Relaxed crystal structures

Cu3POSe3 (Cm), relaxed in r2SCAN:
{"group": "Cm", "cell": {"a": 8.215, "b": 7.454, "c": 6.353, "beta": 129.07}, "sites": [["Cu", "2a", 0, 0, 0], ["Cu", "4b", 0.1694, 0.282, 0.5932], ["P", "2a", 0.6441, 0, 0.1264], ["O", "2a", 0.5835, 0, 0.31], ["Se", "2a", 0.9981, 0, 0.364], ["Se", "4b", 0.0346, 0.264, 0.8372]]}

B4As3P (I-42m), relaxed in r2SCAN:
{"group": "I-42m", "cell": {"a": 4.721, "c": 9.438}, "sites": [["P", "2a", 0, 0, 0], ["As", "2b", 0, 0, 0.5], ["As", "4d", 0, 0.5, 0.25], ["B", "8i", 0.2406, 0.2406, 0.1219]]}

B4As3P (Pmn21), relaxed in r2SCAN:
{"group": "Pmn2_1", "cell": {"a": 6.641, "b": 5.751, "c": 5.504}, "sites": [["P", "2a", 0, 0.8321, 0], ["As", "2a", 0, 0.1626, 0.501], ["As", "4b", 0.2495, 0.3316, 0.0006], ["B", "2a", 0, 0.83, 0.3606], ["B", "2a", 0, 0.1529, 0.8798], ["B", "4b", 0.2588, 0.3285, 0.3789]]}

B8SbAs5P2 (Pm), relaxed in r2SCAN:
{"group": "Pm", "cell": {"a": 5.57, "b": 6.729, "c": 5.817, "beta": 90}, "sites": [["P", "1a", 0, 0, 0.8321], ["P", "1b", 0.4968, 0.5, 0.1757], ["Sb", "1a", 0.5018, 0, 0.1682], ["As", "1b", -0.0022, 0.5, 0.8438], ["As", "2c", 0.0007, 0.2529, 0.3384], ["As", "2c", 0.4975, 0.2551, 0.6735], ["B", "1a", 0.3543, 0, 0.8135], ["B", "1b", 0.856, 0.5, 0.1754], ["B", "1a", 0.9019, 0, 0.1573], ["B", "1b", 0.3765, 0.5, 0.8581], ["B", "2c", 0.3734, 0.2732, 0.3422], ["B", "2c", 0.875, 0.2419, 0.6766]]}

B2AsP (P3m1), relaxed in r2SCAN:
{"group": "P3m1", "cell": {"a": 3.279, "c": 10.878}, "sites": [["As", "1b", "1/3", "2/3", 0], ["B", "1b", "1/3", "2/3", 0.1908], ["As", "1c", "2/3", "1/3", 0.257], ["B", "1c", "2/3", "1/3", 0.4495], ["P", "1b", "1/3", "2/3", 0.5084], ["B", "1b", "1/3", "2/3", 0.6913], ["P", "1c", "2/3", "1/3", 0.7515], ["B", "1c", "2/3", "1/3", 0.9326]]}

B3AsP2 (P3m1), relaxed in r2SCAN:
{"group": "P3m1", "cell": {"a": 3.251, "c": 16.174}, "sites": [["As", "1b", "1/3", "2/3", 0], ["B", "1b", "1/3", "2/3", 0.1281], ["As", "1c", "2/3", "1/3", 0.173], ["B", "1c", "2/3", "1/3", 0.3024], ["P", "1b", "1/3", "2/3", 0.3421], ["B", "1b", "1/3", "2/3", 0.4651], ["P", "1c", "2/3", "1/3", 0.5058], ["B", "1c", "2/3", "1/3", 0.6285], ["P", "1b", "1/3", "2/3", 0.6692], ["B", "1b", "1/3", "2/3", 0.792], ["P", "1c", "2/3", "1/3", 0.8326], ["B", "1c", "2/3", "1/3", 0.9543]]}

B2AsP (Cmmm), relaxed in r2SCAN:
{"group": "Cmmm", "cell": {"a": 8.182, "b": 7.956, "c": 3.281}, "sites": [["As", "4g", 0.1835, 0, 0], ["B", "4i", 0, 0.1857, 0], ["B", "4h", 0.3302, 0, 0.5], ["P", "4j", 0, 0.3213, 0.5]]}

B3AsP2 (Cc), relaxed in r2SCAN:
{"group": "Cc", "cell": {"a": 5.654, "b": 9.795, "c": 5.652, "beta": 109.42}, "sites": [["As", "4a", 0, 0.0846, 0], ["P", "4a", 0.0014, 0.417, 0.0013], ["P", "4a", -0.0001, 0.7481, 0.001], ["B", "4a", 0.3878, 0.0828, 0.1309], ["B", "4a", 0.3672, 0.41, 0.1164], ["B", "4a", 0.371, 0.7568, 0.1298]]}
